Relaxed structures from a DFT study of the reaction H(g) + F* → HF(g) (abstraction by a radical) at a surface C atom at a step's edge on otherwise H-covered 4H-SiC(0001) with bilayer steps

They can include metastable forms and reference structures, such as a clean host or a free molecule. Learned potentials proposed many of the starting structures, and made any amorphous part.

A slab (C80FH63Si80), relaxed in r2SCAN+rVV10 with the first 96 atoms held:
224
Lattice="12.2996 0 0 0 21.3035 0 0 0 20" pbc="T T F"
H 0 1.775 6
H 3.075 1.775 6
H 6.15 1.775 6
H 9.225 1.775 6
H 1.537 4.438 6
H 4.612 4.438 6
H 7.687 4.438 6
H 10.762 4.438 6
H 0 7.101 6
H 3.075 7.101 6
H 6.15 7.101 6
H 9.225 7.101 6
H 1.537 9.764 6
H 4.612 9.764 6
H 7.687 9.764 6
H 10.762 9.764 6
H 0 12.427 6
H 3.075 12.427 6
H 6.15 12.427 6
H 9.225 12.427 6
H 1.537 15.09 6
H 4.612 15.09 6
H 7.687 15.09 6
H 10.762 15.09 6
H 0 17.753 6
H 3.075 17.753 6
H 6.15 17.753 6
H 9.225 17.753 6
H 1.537 20.416 6
H 4.612 20.416 6
H 7.687 20.416 6
H 10.762 20.416 6
C 0 1.775 7.08
C 3.075 1.775 7.08
C 6.15 1.775 7.08
C 9.225 1.775 7.08
C 1.537 4.438 7.08
C 4.612 4.438 7.08
C 7.687 4.438 7.08
C 10.762 4.438 7.08
C 0 7.101 7.08
C 3.075 7.101 7.08
C 6.15 7.101 7.08
C 9.225 7.101 7.08
C 1.537 9.764 7.08
C 4.612 9.764 7.08
C 7.687 9.764 7.08
C 10.762 9.764 7.08
C 0 12.427 7.08
C 3.075 12.427 7.08
C 6.15 12.427 7.08
C 9.225 12.427 7.08
C 1.537 15.09 7.08
C 4.612 15.09 7.08
C 7.687 15.09 7.08
C 10.762 15.09 7.08
C 0 17.753 7.08
C 3.075 17.753 7.08
C 6.15 17.753 7.08
C 9.225 17.753 7.08
C 1.537 20.416 7.08
C 4.612 20.416 7.08
C 7.687 20.416 7.08
C 10.762 20.416 7.08
Si 0 0 7.707
Si 3.075 0 7.707
Si 6.15 0 7.707
Si 9.225 0 7.707
Si 1.537 2.663 7.707
Si 4.612 2.663 7.707
Si 7.687 2.663 7.707
Si 10.762 2.663 7.707
Si 0 5.326 7.707
Si 3.075 5.326 7.707
Si 6.15 5.326 7.707
Si 9.225 5.326 7.707
Si 1.537 7.989 7.707
Si 4.612 7.989 7.707
Si 7.687 7.989 7.707
Si 10.762 7.989 7.707
Si 0 10.652 7.707
Si 3.075 10.652 7.707
Si 6.15 10.652 7.707
Si 9.225 10.652 7.707
Si 1.537 13.315 7.707
Si 4.612 13.315 7.707
Si 7.687 13.315 7.707
Si 10.762 13.315 7.707
Si 0 15.978 7.707
Si 3.075 15.978 7.707
Si 6.15 15.978 7.707
Si 9.225 15.978 7.707
Si 1.537 18.641 7.707
Si 4.612 18.641 7.707
Si 7.687 18.641 7.707
Si 10.762 18.641 7.707
C 0 0.006 9.546
C 3.075 0.005 9.546
C 6.15 0.005 9.546
C 9.225 0.006 9.546
C 1.537 2.648 9.578
C 4.612 2.648 9.578
C 7.687 2.648 9.578
C 10.762 2.649 9.578
C 0 5.297 9.601
C 3.075 5.295 9.601
C 6.15 5.295 9.601
C 9.225 5.297 9.601
C 1.538 7.968 9.604
C 4.612 7.964 9.608
C 7.687 7.968 9.604
C 10.762 7.968 9.603
C 0.001 10.644 9.61
C 3.074 10.649 9.614
C 6.15 10.649 9.614
C 9.224 10.644 9.61
C 1.534 13.323 9.587
C 4.612 13.322 9.597
C 7.691 13.323 9.587
C 10.762 13.32 9.595
C -0.001 15.996 9.599
C 3.075 15.995 9.6
C 6.15 15.995 9.6
C 9.225 15.996 9.599
C 1.537 18.677 9.649
C 4.612 18.676 9.649
C 7.687 18.677 9.649
C 10.762 18.677 9.649
Si 0 1.755 10.172
Si 3.075 1.754 10.172
Si 6.15 1.754 10.172
Si 9.225 1.755 10.172
Si 1.537 4.398 10.229
Si 4.612 4.398 10.23
Si 7.688 4.398 10.229
Si 10.762 4.399 10.23
Si 0 7.066 10.234
Si 3.072 7.062 10.233
Si 6.153 7.062 10.233
Si 9.225 7.066 10.234
Si 1.539 9.745 10.247
Si 4.612 9.746 10.226
Si 7.686 9.745 10.247
Si 10.762 9.745 10.244
Si 0.001 12.431 10.205
Si 3.069 12.44 10.215
Si 6.156 12.44 10.215
Si 9.223 12.431 10.205
Si 1.536 15.1 10.212
Si 4.612 15.101 10.216
Si 7.688 15.1 10.212
Si 10.762 15.101 10.214
Si 0 17.771 10.244
Si 3.075 17.771 10.245
Si 6.15 17.771 10.245
Si 9.225 17.771 10.244
Si 1.537 20.495 10.256
Si 4.612 20.495 10.256
Si 7.687 20.495 10.256
Si 10.762 20.495 10.256
H 0.004 12.464 11.697
H 3.025 12.502 11.697
H 6.2 12.502 11.697
H 9.22 12.464 11.697
H 1.535 15.089 11.702
H 4.613 15.098 11.705
H 7.689 15.09 11.702
H 10.762 15.093 11.704
H 0 17.736 11.736
H 3.075 17.736 11.736
H 6.15 17.737 11.736
H 9.225 17.737 11.736
C -0.001 1.585 12.048
C 3.075 1.584 12.048
C 6.15 1.584 12.048
C 9.225 1.585 12.048
C 1.536 4.288 12.116
C 4.612 4.288 12.117
C 7.689 4.288 12.116
C 10.762 4.292 12.117
C 0 6.991 12.122
C 3.073 6.977 12.121
C 6.151 6.977 12.121
C 9.225 6.991 12.122
C 1.538 9.634 12.124
C 4.612 9.594 12.12
C 7.686 9.634 12.124
C 10.762 9.635 12.12
Si 1.537 0.516 12.346
Si 4.612 0.516 12.346
Si 7.688 0.516 12.346
Si 10.762 0.515 12.346
H 10.762 10.65 12.543
H 1.553 10.645 12.554
H 7.673 10.645 12.554
Si 3.074 3.358 12.719
Si 6.151 3.358 12.719
Si 9.226 3.359 12.719
Si 12.298 3.359 12.719
Si 1.532 6.076 12.735
Si 4.612 6.075 12.737
Si 7.693 6.076 12.735
Si 10.762 6.083 12.735
F 4.612 10.916 12.718
Si 3.054 8.742 12.76
Si 6.171 8.741 12.76
Si 9.227 8.769 12.753
Si 12.298 8.769 12.752
H 1.537 21.199 13.697
H 4.612 21.199 13.698
H 7.687 21.2 13.698
H 10.763 21.198 13.697
H -0.001 3.348 14.209
H 3.074 3.349 14.209
H 6.151 3.349 14.209
H 9.225 3.348 14.209
H 1.535 6.087 14.226
H 4.613 6.088 14.227
H 7.689 6.087 14.226
H 10.762 6.091 14.226
H 3.084 8.775 14.248
H 6.14 8.775 14.247
H 9.227 8.769 14.243
H 12.297 8.769 14.243

A slab (C80FH63Si80), relaxed in r2SCAN+rVV10 with the first 96 atoms held:
224
Lattice="12.2996 0 0 0 21.3035 0 0 0 22.5" pbc="T T F"
H 0 1.775 6
H 3.075 1.775 6
H 6.15 1.775 6
H 9.225 1.775 6
H 1.537 4.438 6
H 4.612 4.438 6
H 7.687 4.438 6
H 10.762 4.438 6
H 0 7.101 6
H 3.075 7.101 6
H 6.15 7.101 6
H 9.225 7.101 6
H 1.537 9.764 6
H 4.612 9.764 6
H 7.687 9.764 6
H 10.762 9.764 6
H 0 12.427 6
H 3.075 12.427 6
H 6.15 12.427 6
H 9.225 12.427 6
H 1.537 15.09 6
H 4.612 15.09 6
H 7.687 15.09 6
H 10.762 15.09 6
H 0 17.753 6
H 3.075 17.753 6
H 6.15 17.753 6
H 9.225 17.753 6
H 1.537 20.416 6
H 4.612 20.416 6
H 7.687 20.416 6
H 10.762 20.416 6
C 0 1.775 7.08
C 3.075 1.775 7.08
C 6.15 1.775 7.08
C 9.225 1.775 7.08
C 1.537 4.438 7.08
C 4.612 4.438 7.08
C 7.687 4.438 7.08
C 10.762 4.438 7.08
C 0 7.101 7.08
C 3.075 7.101 7.08
C 6.15 7.101 7.08
C 9.225 7.101 7.08
C 1.537 9.764 7.08
C 4.612 9.764 7.08
C 7.687 9.764 7.08
C 10.762 9.764 7.08
C 0 12.427 7.08
C 3.075 12.427 7.08
C 6.15 12.427 7.08
C 9.225 12.427 7.08
C 1.537 15.09 7.08
C 4.612 15.09 7.08
C 7.687 15.09 7.08
C 10.762 15.09 7.08
C 0 17.753 7.08
C 3.075 17.753 7.08
C 6.15 17.753 7.08
C 9.225 17.753 7.08
C 1.537 20.416 7.08
C 4.612 20.416 7.08
C 7.687 20.416 7.08
C 10.762 20.416 7.08
Si 0 0 7.707
Si 3.075 0 7.707
Si 6.15 0 7.707
Si 9.225 0 7.707
Si 1.537 2.663 7.707
Si 4.612 2.663 7.707
Si 7.687 2.663 7.707
Si 10.762 2.663 7.707
Si 0 5.326 7.707
Si 3.075 5.326 7.707
Si 6.15 5.326 7.707
Si 9.225 5.326 7.707
Si 1.537 7.989 7.707
Si 4.612 7.989 7.707
Si 7.687 7.989 7.707
Si 10.762 7.989 7.707
Si 0 10.652 7.707
Si 3.075 10.652 7.707
Si 6.15 10.652 7.707
Si 9.225 10.652 7.707
Si 1.537 13.315 7.707
Si 4.612 13.315 7.707
Si 7.687 13.315 7.707
Si 10.762 13.315 7.707
Si 0 15.978 7.707
Si 3.075 15.978 7.707
Si 6.15 15.978 7.707
Si 9.225 15.978 7.707
Si 1.537 18.641 7.707
Si 4.612 18.641 7.707
Si 7.687 18.641 7.707
Si 10.762 18.641 7.707
C 0 0.006 9.546
C 3.075 0.005 9.546
C 6.15 0.005 9.546
C 9.225 0.006 9.546
C 1.537 2.648 9.578
C 4.612 2.648 9.578
C 7.687 2.648 9.578
C 10.762 2.649 9.578
C 0 5.297 9.601
C 3.075 5.295 9.601
C 6.15 5.295 9.601
C 9.225 5.297 9.601
C 1.538 7.968 9.604
C 4.612 7.964 9.608
C 7.687 7.968 9.604
C 10.762 7.968 9.603
C 0.001 10.644 9.61
C 3.074 10.649 9.614
C 6.15 10.649 9.614
C 9.224 10.644 9.61
C 1.534 13.323 9.587
C 4.612 13.322 9.597
C 7.691 13.323 9.587
C 10.762 13.32 9.595
C -0.001 15.996 9.599
C 3.075 15.995 9.6
C 6.15 15.995 9.6
C 9.225 15.996 9.599
C 1.537 18.677 9.649
C 4.612 18.676 9.649
C 7.687 18.677 9.649
C 10.762 18.677 9.649
Si 0 1.755 10.172
Si 3.075 1.754 10.172
Si 6.15 1.754 10.172
Si 9.225 1.755 10.172
Si 1.537 4.398 10.229
Si 4.612 4.398 10.23
Si 7.688 4.398 10.229
Si 10.762 4.399 10.23
Si 0 7.066 10.234
Si 3.072 7.062 10.233
Si 6.153 7.062 10.233
Si 9.225 7.066 10.234
Si 1.539 9.745 10.247
Si 4.612 9.746 10.226
Si 7.686 9.745 10.247
Si 10.762 9.745 10.244
Si 0.001 12.431 10.205
Si 3.069 12.44 10.215
Si 6.156 12.44 10.215
Si 9.223 12.431 10.205
Si 1.536 15.1 10.212
Si 4.612 15.101 10.216
Si 7.688 15.1 10.212
Si 10.762 15.101 10.214
Si 0 17.771 10.244
Si 3.075 17.771 10.245
Si 6.15 17.771 10.245
Si 9.225 17.771 10.244
Si 1.537 20.495 10.256
Si 4.612 20.495 10.256
Si 7.687 20.495 10.256
Si 10.762 20.495 10.256
H 0.004 12.464 11.697
H 3.025 12.502 11.697
H 6.2 12.502 11.697
H 9.22 12.464 11.697
H 1.535 15.089 11.702
H 4.613 15.098 11.705
H 7.689 15.089 11.702
H 10.762 15.093 11.704
H 0 17.736 11.736
H 3.075 17.736 11.736
H 6.15 17.737 11.736
H 9.225 17.737 11.736
C -0.001 1.585 12.048
C 3.075 1.584 12.048
C 6.15 1.584 12.048
C 9.225 1.585 12.048
C 1.536 4.288 12.116
C 4.612 4.288 12.117
C 7.689 4.288 12.116
C 10.762 4.292 12.117
C 0 6.991 12.122
C 3.073 6.977 12.121
C 6.151 6.977 12.121
C 9.225 6.991 12.122
C 1.538 9.634 12.124
C 4.612 9.594 12.12
C 7.686 9.634 12.124
C 10.762 9.635 12.12
Si 1.537 0.516 12.346
Si 4.612 0.516 12.346
Si 7.688 0.516 12.346
Si 10.762 0.515 12.346
H 10.762 10.65 12.543
H 1.553 10.645 12.554
H 7.673 10.645 12.554
Si 3.074 3.358 12.719
Si 6.151 3.358 12.719
Si 9.226 3.359 12.719
Si 12.298 3.359 12.719
Si 1.532 6.076 12.735
Si 4.612 6.075 12.737
Si 7.693 6.076 12.735
Si 10.762 6.083 12.735
F 4.612 10.916 12.718
Si 3.054 8.742 12.76
Si 6.171 8.741 12.76
Si 9.227 8.769 12.753
Si 12.298 8.769 12.752
H 1.537 21.199 13.697
H 4.612 21.199 13.698
H 7.688 21.2 13.698
H 10.763 21.198 13.697
H -0.001 3.348 14.209
H 3.074 3.349 14.209
H 6.151 3.349 14.209
H 9.225 3.348 14.209
H 1.535 6.087 14.226
H 4.613 6.088 14.227
H 7.689 6.087 14.226
H 10.762 6.091 14.226
H 3.084 8.775 14.248
H 6.14 8.775 14.248
H 9.227 8.769 14.243
H 12.297 8.769 14.243

A slab (C80FH64Si80, net moment 1 μB), relaxed in r2SCAN+rVV10 with the first 96 atoms held:
225
Lattice="12.2996 0 0 0 21.3035 0 0 0 22.5" pbc="T T F"
H 0 1.775 6
H 3.075 1.775 6
H 6.15 1.775 6
H 9.225 1.775 6
H 1.537 4.438 6
H 4.612 4.438 6
H 7.687 4.438 6
H 10.762 4.438 6
H 0 7.101 6
H 3.075 7.101 6
H 6.15 7.101 6
H 9.225 7.101 6
H 1.537 9.764 6
H 4.612 9.764 6
H 7.687 9.764 6
H 10.762 9.764 6
H 0 12.427 6
H 3.075 12.427 6
H 6.15 12.427 6
H 9.225 12.427 6
H 1.537 15.09 6
H 4.612 15.09 6
H 7.687 15.09 6
H 10.762 15.09 6
H 0 17.753 6
H 3.075 17.753 6
H 6.15 17.753 6
H 9.225 17.753 6
H 1.537 20.416 6
H 4.612 20.416 6
H 7.687 20.416 6
H 10.762 20.416 6
C 0 1.775 7.08
C 3.075 1.775 7.08
C 6.15 1.775 7.08
C 9.225 1.775 7.08
C 1.537 4.438 7.08
C 4.612 4.438 7.08
C 7.687 4.438 7.08
C 10.762 4.438 7.08
C 0 7.101 7.08
C 3.075 7.101 7.08
C 6.15 7.101 7.08
C 9.225 7.101 7.08
C 1.537 9.764 7.08
C 4.612 9.764 7.08
C 7.687 9.764 7.08
C 10.762 9.764 7.08
C 0 12.427 7.08
C 3.075 12.427 7.08
C 6.15 12.427 7.08
C 9.225 12.427 7.08
C 1.537 15.09 7.08
C 4.612 15.09 7.08
C 7.687 15.09 7.08
C 10.762 15.09 7.08
C 0 17.753 7.08
C 3.075 17.753 7.08
C 6.15 17.753 7.08
C 9.225 17.753 7.08
C 1.537 20.416 7.08
C 4.612 20.416 7.08
C 7.687 20.416 7.08
C 10.762 20.416 7.08
Si 0 0 7.707
Si 3.075 0 7.707
Si 6.15 0 7.707
Si 9.225 0 7.707
Si 1.537 2.663 7.707
Si 4.612 2.663 7.707
Si 7.687 2.663 7.707
Si 10.762 2.663 7.707
Si 0 5.326 7.707
Si 3.075 5.326 7.707
Si 6.15 5.326 7.707
Si 9.225 5.326 7.707
Si 1.537 7.989 7.707
Si 4.612 7.989 7.707
Si 7.687 7.989 7.707
Si 10.762 7.989 7.707
Si 0 10.652 7.707
Si 3.075 10.652 7.707
Si 6.15 10.652 7.707
Si 9.225 10.652 7.707
Si 1.537 13.315 7.707
Si 4.612 13.315 7.707
Si 7.687 13.315 7.707
Si 10.762 13.315 7.707
Si 0 15.978 7.707
Si 3.075 15.978 7.707
Si 6.15 15.978 7.707
Si 9.225 15.978 7.707
Si 1.537 18.641 7.707
Si 4.612 18.641 7.707
Si 7.687 18.641 7.707
Si 10.762 18.641 7.707
C 0 0.006 9.546
C 3.075 0.006 9.546
C 6.15 0.006 9.546
C 9.225 0.006 9.546
C 1.538 2.649 9.578
C 4.613 2.649 9.578
C 7.688 2.648 9.578
C 10.763 2.649 9.578
C 0.001 5.297 9.601
C 3.075 5.296 9.602
C 6.151 5.295 9.601
C 9.225 5.297 9.601
C 1.539 7.969 9.604
C 4.613 7.962 9.606
C 7.688 7.967 9.604
C 10.763 7.968 9.603
C 0.001 10.644 9.609
C 3.075 10.649 9.614
C 6.151 10.64 9.61
C 9.224 10.644 9.61
C 1.533 13.323 9.587
C 4.607 13.324 9.6
C 7.694 13.325 9.594
C 10.762 13.32 9.595
C -0.001 15.996 9.599
C 3.075 15.995 9.6
C 6.15 15.995 9.6
C 9.225 15.996 9.6
C 1.537 18.677 9.649
C 4.612 18.677 9.649
C 7.687 18.677 9.649
C 10.762 18.677 9.649
Si 0 1.756 10.172
Si 3.075 1.755 10.172
Si 6.15 1.755 10.172
Si 9.225 1.755 10.172
Si 1.537 4.399 10.23
Si 4.613 4.399 10.23
Si 7.689 4.398 10.229
Si 10.763 4.4 10.23
Si 0 7.066 10.234
Si 3.073 7.064 10.234
Si 6.154 7.062 10.233
Si 9.226 7.066 10.234
Si 1.539 9.746 10.247
Si 4.613 9.742 10.222
Si 7.688 9.744 10.248
Si 10.763 9.745 10.244
Si 0.001 12.431 10.204
Si 3.066 12.439 10.218
Si 6.152 12.432 10.212
Si 9.225 12.43 10.21
Si 1.536 15.1 10.212
Si 4.612 15.102 10.22
Si 7.688 15.102 10.217
Si 10.762 15.101 10.214
Si 0 17.771 10.244
Si 3.074 17.771 10.245
Si 6.15 17.771 10.245
Si 9.225 17.771 10.245
Si 1.538 20.496 10.257
Si 4.613 20.495 10.257
Si 7.688 20.496 10.257
Si 10.763 20.496 10.257
H 0.004 12.464 11.696
H 3.016 12.5 11.699
H 9.229 12.461 11.701
H 1.535 15.089 11.702
H 4.611 15.102 11.709
H 7.69 15.098 11.707
H 10.762 15.093 11.704
H 0 17.737 11.736
H 3.074 17.737 11.736
H 6.15 17.738 11.736
H 9.225 17.737 11.736
C 0.001 1.586 12.048
C 3.075 1.586 12.048
C 6.151 1.586 12.048
C 9.226 1.586 12.048
C 1.538 4.292 12.117
C 4.613 4.29 12.118
C 7.69 4.289 12.117
C 10.764 4.293 12.117
C 0.002 6.993 12.122
C 3.077 6.986 12.123
C 6.154 6.979 12.12
C 9.227 6.992 12.122
C 1.539 9.638 12.124
C 4.622 9.603 12.113
C 7.689 9.635 12.123
C 10.764 9.637 12.12
Si 1.538 0.517 12.347
Si 4.613 0.517 12.347
Si 7.688 0.517 12.346
Si 10.763 0.517 12.346
H 7.673 10.648 12.549
H 10.763 10.651 12.542
H 1.547 10.651 12.55
Si 0 3.361 12.719
Si 3.075 3.36 12.719
Si 6.152 3.36 12.719
Si 9.227 3.36 12.719
Si 1.535 6.081 12.735
Si 4.615 6.078 12.737
Si 7.695 6.077 12.735
Si 10.764 6.085 12.735
F 4.658 10.939 12.682
Si 6.175 8.743 12.758
Si 0 8.771 12.752
Si 3.059 8.755 12.761
Si 9.228 8.771 12.753
H 6.625 12.72 13.591
H 1.538 21.201 13.698
H 4.613 21.201 13.698
H 7.688 21.201 13.698
H 10.763 21.201 13.698
H 3.075 3.35 14.21
H 6.152 3.35 14.209
H 9.227 3.349 14.209
H 0.001 3.35 14.209
H 1.538 6.091 14.227
H 4.615 6.091 14.228
H 7.691 6.088 14.226
H 10.764 6.092 14.226
H 0 8.771 14.243
H 3.089 8.788 14.248
H 6.141 8.777 14.246
H 9.229 8.77 14.243
H 7.005 12.848 14.218

A slab (C80FH64Si80, net moment 1 μB), relaxed in r2SCAN+rVV10 with the first 96 atoms held:
225
Lattice="12.2996 0 0 0 21.3035 0 0 0 22.5" pbc="T T F"
H 0 1.775 6
H 3.075 1.775 6
H 6.15 1.775 6
H 9.225 1.775 6
H 1.537 4.438 6
H 4.612 4.438 6
H 7.687 4.438 6
H 10.762 4.438 6
H 0 7.101 6
H 3.075 7.101 6
H 6.15 7.101 6
H 9.225 7.101 6
H 1.537 9.764 6
H 4.612 9.764 6
H 7.687 9.764 6
H 10.762 9.764 6
H 0 12.427 6
H 3.075 12.427 6
H 6.15 12.427 6
H 9.225 12.427 6
H 1.537 15.09 6
H 4.612 15.09 6
H 7.687 15.09 6
H 10.762 15.09 6
H 0 17.753 6
H 3.075 17.753 6
H 6.15 17.753 6
H 9.225 17.753 6
H 1.537 20.416 6
H 4.612 20.416 6
H 7.687 20.416 6
H 10.762 20.416 6
C 0 1.775 7.08
C 3.075 1.775 7.08
C 6.15 1.775 7.08
C 9.225 1.775 7.08
C 1.537 4.438 7.08
C 4.612 4.438 7.08
C 7.687 4.438 7.08
C 10.762 4.438 7.08
C 0 7.101 7.08
C 3.075 7.101 7.08
C 6.15 7.101 7.08
C 9.225 7.101 7.08
C 1.537 9.764 7.08
C 4.612 9.764 7.08
C 7.687 9.764 7.08
C 10.762 9.764 7.08
C 0 12.427 7.08
C 3.075 12.427 7.08
C 6.15 12.427 7.08
C 9.225 12.427 7.08
C 1.537 15.09 7.08
C 4.612 15.09 7.08
C 7.687 15.09 7.08
C 10.762 15.09 7.08
C 0 17.753 7.08
C 3.075 17.753 7.08
C 6.15 17.753 7.08
C 9.225 17.753 7.08
C 1.537 20.416 7.08
C 4.612 20.416 7.08
C 7.687 20.416 7.08
C 10.762 20.416 7.08
Si 0 0 7.707
Si 3.075 0 7.707
Si 6.15 0 7.707
Si 9.225 0 7.707
Si 1.537 2.663 7.707
Si 4.612 2.663 7.707
Si 7.687 2.663 7.707
Si 10.762 2.663 7.707
Si 0 5.326 7.707
Si 3.075 5.326 7.707
Si 6.15 5.326 7.707
Si 9.225 5.326 7.707
Si 1.537 7.989 7.707
Si 4.612 7.989 7.707
Si 7.687 7.989 7.707
Si 10.762 7.989 7.707
Si 0 10.652 7.707
Si 3.075 10.652 7.707
Si 6.15 10.652 7.707
Si 9.225 10.652 7.707
Si 1.537 13.315 7.707
Si 4.612 13.315 7.707
Si 7.687 13.315 7.707
Si 10.762 13.315 7.707
Si 0 15.978 7.707
Si 3.075 15.978 7.707
Si 6.15 15.978 7.707
Si 9.225 15.978 7.707
Si 1.537 18.641 7.707
Si 4.612 18.641 7.707
Si 7.687 18.641 7.707
Si 10.762 18.641 7.707
C 0 0.006 9.546
C 3.075 0.005 9.546
C 6.15 0.005 9.546
C 9.225 0.006 9.546
C 1.537 2.648 9.578
C 4.612 2.648 9.578
C 7.687 2.648 9.578
C 10.762 2.649 9.578
C 0 5.297 9.601
C 3.075 5.295 9.601
C 6.15 5.295 9.601
C 9.225 5.297 9.601
C 1.538 7.968 9.604
C 4.612 7.963 9.607
C 7.687 7.968 9.604
C 10.762 7.968 9.603
C 0.001 10.644 9.61
C 3.074 10.649 9.614
C 6.15 10.649 9.614
C 9.224 10.644 9.61
C 1.534 13.323 9.587
C 4.612 13.322 9.598
C 7.691 13.323 9.587
C 10.762 13.32 9.595
C -0.001 15.996 9.599
C 3.074 15.995 9.6
C 6.15 15.995 9.6
C 9.226 15.995 9.599
C 1.537 18.677 9.649
C 4.612 18.676 9.649
C 7.687 18.677 9.649
C 10.762 18.677 9.649
Si 0 1.755 10.172
Si 3.075 1.754 10.172
Si 6.15 1.754 10.172
Si 9.225 1.755 10.172
Si 1.537 4.398 10.229
Si 4.612 4.397 10.23
Si 7.688 4.398 10.229
Si 10.762 4.399 10.23
Si 0 7.066 10.234
Si 3.072 7.062 10.233
Si 6.153 7.062 10.233
Si 9.225 7.066 10.234
Si 1.539 9.745 10.247
Si 4.612 9.745 10.225
Si 7.686 9.745 10.247
Si 10.762 9.745 10.244
Si 0.001 12.431 10.205
Si 3.069 12.44 10.215
Si 6.156 12.44 10.215
Si 9.223 12.431 10.205
Si 1.536 15.1 10.212
Si 4.612 15.101 10.216
Si 7.688 15.1 10.212
Si 10.762 15.101 10.214
Si 0 17.771 10.244
Si 3.075 17.771 10.245
Si 6.15 17.771 10.244
Si 9.225 17.771 10.244
Si 1.537 20.495 10.256
Si 4.612 20.495 10.256
Si 7.687 20.495 10.256
Si 10.762 20.495 10.256
H 0.004 12.464 11.697
H 3.024 12.503 11.697
H 6.201 12.503 11.697
H 9.22 12.464 11.697
H 1.535 15.089 11.702
H 4.612 15.098 11.706
H 7.689 15.089 11.702
H 10.762 15.093 11.704
H 0 17.736 11.736
H 3.074 17.736 11.736
H 6.151 17.736 11.736
H 9.225 17.737 11.736
C -0.001 1.585 12.048
C 3.075 1.585 12.048
C 6.15 1.584 12.048
C 9.225 1.585 12.047
C 1.536 4.288 12.116
C 4.612 4.288 12.117
C 7.689 4.288 12.116
C 10.762 4.292 12.117
C 0 6.991 12.122
C 3.073 6.977 12.12
C 6.151 6.977 12.12
C 9.225 6.991 12.122
C 1.538 9.634 12.124
C 4.612 9.595 12.12
C 7.687 9.634 12.124
C 10.762 9.636 12.12
Si 1.537 0.516 12.346
Si 4.612 0.516 12.346
Si 7.688 0.516 12.346
Si 10.762 0.515 12.346
H 10.762 10.65 12.543
H 1.552 10.645 12.554
H 7.673 10.646 12.554
Si 3.074 3.358 12.719
Si 6.151 3.358 12.719
Si 9.226 3.359 12.719
Si 12.298 3.359 12.719
Si 1.532 6.076 12.735
Si 4.612 6.075 12.736
Si 7.693 6.076 12.735
Si 10.762 6.083 12.735
F 4.613 10.919 12.711
Si 3.053 8.741 12.759
Si 6.172 8.741 12.759
Si 9.227 8.769 12.753
Si 12.298 8.769 12.753
H 1.537 21.199 13.697
H 4.612 21.199 13.698
H 7.688 21.2 13.698
H 10.762 21.199 13.698
H 0 3.348 14.209
H 3.074 3.349 14.209
H 6.151 3.349 14.209
H 9.225 3.349 14.209
H 1.536 6.087 14.226
H 4.613 6.09 14.227
H 7.689 6.088 14.226
H 10.762 6.092 14.226
H 3.085 8.775 14.248
H 6.138 8.777 14.248
H 9.226 8.769 14.243
H 12.297 8.769 14.243
H 4.693 10.275 15.447
